Relaxed structures from a DFT study of HF adsorbed on bare Ag(111)

They can include metastable forms and reference structures, such as a clean host or a free molecule. Learned potentials proposed many of the starting structures, and made any amorphous part.

The free adsorbate (1 F and 1 H atoms), relaxed in r2SCAN+rVV10:
2
pbc="F F F"
F 0.457 0.054 -0.022
H -0.457 -0.054 0.022

A slab (64 Ag, 1 F and 1 H atoms), relaxed in r2SCAN+rVV10 with the first 32 atoms held:
66
Lattice="11.5303 0 0 -5.7651 9.9855 0 0 0 24" pbc="T T F"
Ag 0 1.664 5
Ag 2.883 1.664 5
Ag 5.765 1.664 5
Ag 8.648 1.664 5
Ag -1.441 4.161 5
Ag 1.441 4.161 5
Ag 4.324 4.161 5
Ag 7.206 4.161 5
Ag -2.883 6.657 5
Ag 0 6.657 5
Ag 2.883 6.657 5
Ag 5.765 6.657 5
Ag -4.324 9.153 5
Ag -1.441 9.153 5
Ag 1.441 9.153 5
Ag 4.324 9.153 5
Ag 1.441 0.832 7.354
Ag 4.324 0.832 7.354
Ag 7.206 0.832 7.354
Ag 10.089 0.832 7.354
Ag 0 3.329 7.354
Ag 2.883 3.329 7.354
Ag 5.765 3.329 7.354
Ag 8.648 3.329 7.354
Ag -1.441 5.825 7.354
Ag 1.441 5.825 7.354
Ag 4.324 5.825 7.354
Ag 7.206 5.825 7.354
Ag -2.883 8.321 7.354
Ag 0 8.321 7.354
Ag 2.883 8.321 7.354
Ag 5.765 8.321 7.354
Ag 2.86 0.013 9.689
Ag 5.743 0.013 9.69
Ag 8.626 0.013 9.689
Ag 11.508 0.014 9.693
Ag 1.419 2.508 9.686
Ag 4.301 2.51 9.691
Ag 7.184 2.51 9.691
Ag 10.066 2.506 9.685
Ag -0.022 5.009 9.689
Ag 2.86 5.006 9.69
Ag 5.743 5.006 9.691
Ag 8.625 5.006 9.688
Ag -1.463 7.502 9.695
Ag 1.418 7.502 9.695
Ag 4.302 7.503 9.69
Ag 7.184 7.503 9.691
Ag -0.025 1.681 12.039
Ag 2.857 1.679 12.033
Ag 5.741 1.68 12.032
Ag 8.624 1.678 12.033
Ag -1.465 4.168 12.022
Ag 1.415 4.169 12.026
Ag 4.299 4.175 12.031
Ag 7.183 4.175 12.032
Ag -2.909 6.669 12.032
Ag -0.024 6.678 12.039
Ag 2.862 6.671 12.032
Ag 5.741 6.671 12.033
Ag -4.349 9.168 12.031
Ag -1.467 9.172 12.029
Ag 1.419 9.171 12.03
Ag 4.3 9.168 12.033
H -0.114 5.059 14.254
F -0.035 5.817 14.795

A slab (64 Ag, 1 F and 1 H atoms), relaxed in r2SCAN+rVV10 with the first 32 atoms held:
66
Lattice="11.5303 0 0 -5.7651 9.9855 0 0 0 24" pbc="T T F"
Ag 0 1.664 5
Ag 2.883 1.664 5
Ag 5.765 1.664 5
Ag 8.648 1.664 5
Ag -1.441 4.161 5
Ag 1.441 4.161 5
Ag 4.324 4.161 5
Ag 7.206 4.161 5
Ag -2.883 6.657 5
Ag 0 6.657 5
Ag 2.883 6.657 5
Ag 5.765 6.657 5
Ag -4.324 9.153 5
Ag -1.441 9.153 5
Ag 1.441 9.153 5
Ag 4.324 9.153 5
Ag 1.441 0.832 7.354
Ag 4.324 0.832 7.354
Ag 7.206 0.832 7.354
Ag 10.089 0.832 7.354
Ag 0 3.329 7.354
Ag 2.883 3.329 7.354
Ag 5.765 3.329 7.354
Ag 8.648 3.329 7.354
Ag -1.441 5.825 7.354
Ag 1.441 5.825 7.354
Ag 4.324 5.825 7.354
Ag 7.206 5.825 7.354
Ag -2.883 8.321 7.354
Ag 0 8.321 7.354
Ag 2.883 8.321 7.354
Ag 5.765 8.321 7.354
Ag 2.859 0.014 9.689
Ag 5.743 0.013 9.692
Ag 8.625 0.013 9.69
Ag 11.507 0.013 9.69
Ag 1.418 2.508 9.687
Ag 4.301 2.51 9.692
Ag 7.184 2.509 9.691
Ag 10.067 2.509 9.69
Ag -0.023 5.007 9.692
Ag 2.862 5.005 9.683
Ag 5.741 5.006 9.692
Ag 8.625 5.006 9.691
Ag -1.463 7.502 9.695
Ag 1.417 7.502 9.692
Ag 4.302 7.503 9.687
Ag 7.183 7.503 9.69
Ag -0.024 1.679 12.032
Ag 2.857 1.679 12.033
Ag 5.74 1.68 12.032
Ag 8.624 1.678 12.032
Ag -1.466 4.172 12.03
Ag 1.424 4.173 12.025
Ag 4.296 4.177 12.04
Ag 7.18 4.175 12.032
Ag -2.913 6.671 12.03
Ag -0.031 6.675 12.039
Ag 2.864 6.666 12.024
Ag 5.74 6.672 12.034
Ag -4.35 9.169 12.032
Ag -1.469 9.172 12.03
Ag 1.419 9.168 12.031
Ag 4.299 9.167 12.032
H 1.384 5.888 14.251
F 0.72 6.245 14.802

A slab (64 Ag, 1 F and 1 H atoms), relaxed in r2SCAN+rVV10 with the first 32 atoms held:
66
Lattice="11.5303 0 0 -5.7651 9.9855 0 0 0 24" pbc="T T F"
Ag 0 1.664 5
Ag 2.883 1.664 5
Ag 5.765 1.664 5
Ag 8.648 1.664 5
Ag -1.441 4.161 5
Ag 1.441 4.161 5
Ag 4.324 4.161 5
Ag 7.206 4.161 5
Ag -2.883 6.657 5
Ag 0 6.657 5
Ag 2.883 6.657 5
Ag 5.765 6.657 5
Ag -4.324 9.153 5
Ag -1.441 9.153 5
Ag 1.441 9.153 5
Ag 4.324 9.153 5
Ag 1.441 0.832 7.354
Ag 4.324 0.832 7.354
Ag 7.206 0.832 7.354
Ag 10.089 0.832 7.354
Ag 0 3.329 7.354
Ag 2.883 3.329 7.354
Ag 5.765 3.329 7.354
Ag 8.648 3.329 7.354
Ag -1.441 5.825 7.354
Ag 1.441 5.825 7.354
Ag 4.324 5.825 7.354
Ag 7.206 5.825 7.354
Ag -2.883 8.321 7.354
Ag 0 8.321 7.354
Ag 2.883 8.321 7.354
Ag 5.765 8.321 7.354
Ag 2.858 0.014 9.685
Ag 5.743 0.014 9.689
Ag 8.625 0.013 9.691
Ag 11.509 0.012 9.693
Ag 1.419 2.509 9.69
Ag 4.301 2.509 9.69
Ag 7.183 2.509 9.69
Ag 10.066 2.509 9.691
Ag -0.023 5.007 9.695
Ag 2.861 5.005 9.69
Ag 5.743 5.006 9.691
Ag 8.624 5.005 9.689
Ag -1.461 7.5 9.689
Ag 1.418 7.502 9.695
Ag 4.302 7.502 9.69
Ag 7.182 7.503 9.686
Ag -0.024 1.677 12.032
Ag 2.858 1.677 12.032
Ag 5.74 1.678 12.033
Ag 8.622 1.679 12.033
Ag -1.469 4.173 12.032
Ag 1.42 4.171 12.03
Ag 4.301 4.173 12.033
Ag 7.181 4.175 12.033
Ag -2.913 6.675 12.025
Ag -0.02 6.668 12.039
Ag 2.863 6.67 12.03
Ag 5.741 6.671 12.032
Ag -4.346 9.166 12.039
Ag -1.472 9.17 12.025
Ag 1.416 9.171 12.031
Ag 4.3 9.167 12.032
H -1.422 7.478 14.254
F -0.77 7.094 14.802

A slab (64 Ag, 1 F and 1 H atoms), relaxed in rev-vdW-DF2 with the first 32 atoms held:
66
Lattice="11.6167 0 0 -5.8084 10.0604 0 0 0 24.18" pbc="T T F"
Ag 0 1.676 5.037
Ag 2.905 1.676 5.037
Ag 5.808 1.676 5.037
Ag 8.713 1.676 5.037
Ag -1.452 4.192 5.037
Ag 1.452 4.192 5.037
Ag 4.356 4.192 5.037
Ag 7.26 4.192 5.037
Ag -2.905 6.707 5.037
Ag 0 6.707 5.037
Ag 2.905 6.707 5.037
Ag 5.808 6.707 5.037
Ag -4.356 9.222 5.037
Ag -1.452 9.222 5.037
Ag 1.452 9.222 5.037
Ag 4.356 9.222 5.037
Ag 1.452 0.838 7.409
Ag 4.356 0.838 7.409
Ag 7.26 0.838 7.409
Ag 10.165 0.838 7.409
Ag 0 3.354 7.409
Ag 2.905 3.354 7.409
Ag 5.808 3.354 7.409
Ag 8.713 3.354 7.409
Ag -1.452 5.869 7.409
Ag 1.452 5.869 7.409
Ag 4.356 5.869 7.409
Ag 7.26 5.869 7.409
Ag -2.905 8.383 7.409
Ag 0 8.383 7.409
Ag 2.905 8.383 7.409
Ag 5.808 8.383 7.409
Ag 2.883 0.013 9.763
Ag 5.787 0.013 9.763
Ag 8.691 0.013 9.763
Ag 11.595 0.014 9.759
Ag 1.43 2.527 9.764
Ag 4.334 2.528 9.762
Ag 7.239 2.528 9.763
Ag 10.143 2.527 9.764
Ag -0.021 5.043 9.763
Ag 2.883 5.043 9.764
Ag 5.786 5.042 9.763
Ag 8.691 5.043 9.764
Ag -1.474 7.558 9.764
Ag 1.431 7.558 9.764
Ag 4.333 7.557 9.759
Ag 7.24 7.557 9.759
Ag -0.023 1.689 12.126
Ag 2.881 1.69 12.124
Ag 5.785 1.69 12.123
Ag 8.689 1.69 12.123
Ag -1.475 4.205 12.124
Ag 1.429 4.205 12.124
Ag 4.333 4.205 12.124
Ag 7.236 4.205 12.123
Ag -2.929 6.721 12.126
Ag -0.023 6.72 12.124
Ag 2.882 6.721 12.126
Ag 5.785 6.722 12.121
Ag -4.381 9.235 12.121
Ag -1.476 9.236 12.123
Ag 1.429 9.236 12.123
Ag 4.335 9.234 12.121
H 5.764 8.411 14.319
F 5.804 8.387 15.263

A slab (64 Ag, 1 F and 1 H atoms), relaxed in vdW-DF2 with the first 32 atoms held:
66
Lattice="12.2405 0 0 -6.1203 10.6006 0 0 0 25.4784" pbc="T T F"
Ag 0 1.767 5.308
Ag 3.061 1.767 5.308
Ag 6.12 1.767 5.308
Ag 9.181 1.767 5.308
Ag -1.53 4.417 5.308
Ag 1.53 4.417 5.308
Ag 4.59 4.417 5.308
Ag 7.65 4.417 5.308
Ag -3.061 7.067 5.308
Ag 0 7.067 5.308
Ag 3.061 7.067 5.308
Ag 6.12 7.067 5.308
Ag -4.59 9.717 5.308
Ag -1.53 9.717 5.308
Ag 1.53 9.717 5.308
Ag 4.59 9.717 5.308
Ag 1.53 0.883 7.807
Ag 4.59 0.883 7.807
Ag 7.65 0.883 7.807
Ag 10.71 0.883 7.807
Ag 0 3.534 7.807
Ag 3.061 3.534 7.807
Ag 6.12 3.534 7.807
Ag 9.181 3.534 7.807
Ag -1.53 6.184 7.807
Ag 1.53 6.184 7.807
Ag 4.59 6.184 7.807
Ag 7.65 6.184 7.807
Ag -3.061 8.834 7.807
Ag 0 8.834 7.807
Ag 3.061 8.834 7.807
Ag 6.12 8.834 7.807
Ag 3.052 0.004 10.292
Ag 6.113 0.004 10.293
Ag 9.174 0.004 10.292
Ag 12.234 0.005 10.291
Ag 1.523 2.654 10.291
Ag 4.582 2.655 10.293
Ag 7.643 2.654 10.291
Ag 10.703 2.654 10.292
Ag -0.007 5.305 10.292
Ag 3.052 5.304 10.291
Ag 6.113 5.303 10.29
Ag 9.173 5.304 10.293
Ag -1.537 7.955 10.292
Ag 1.523 7.954 10.292
Ag 4.583 7.955 10.283
Ag 7.644 7.955 10.29
Ag -0.003 1.768 12.8
Ag 3.056 1.769 12.801
Ag 6.117 1.769 12.799
Ag 9.178 1.767 12.798
Ag -1.533 4.418 12.8
Ag 1.527 4.418 12.8
Ag 4.587 4.419 12.802
Ag 7.647 4.419 12.798
Ag -3.063 7.069 12.799
Ag -0.002 7.068 12.798
Ag 3.061 7.069 12.798
Ag 6.115 7.07 12.793
Ag -4.593 9.719 12.802
Ag -1.534 9.719 12.8
Ag 1.526 9.719 12.801
Ag 4.588 9.715 12.799
H 4.732 7.856 15.134
F 4.662 7.9 16.073

The free adsorbate (1 F and 1 H atoms), relaxed in rev-vdW-DF2:
2
pbc="F F F"
F 0.462 0.054 -0.022
H -0.462 -0.054 0.022

The free adsorbate (1 F and 1 H atoms), relaxed in vdW-DF2:
2
pbc="F F F"
F 0.463 0.055 -0.022
H -0.463 -0.055 0.022
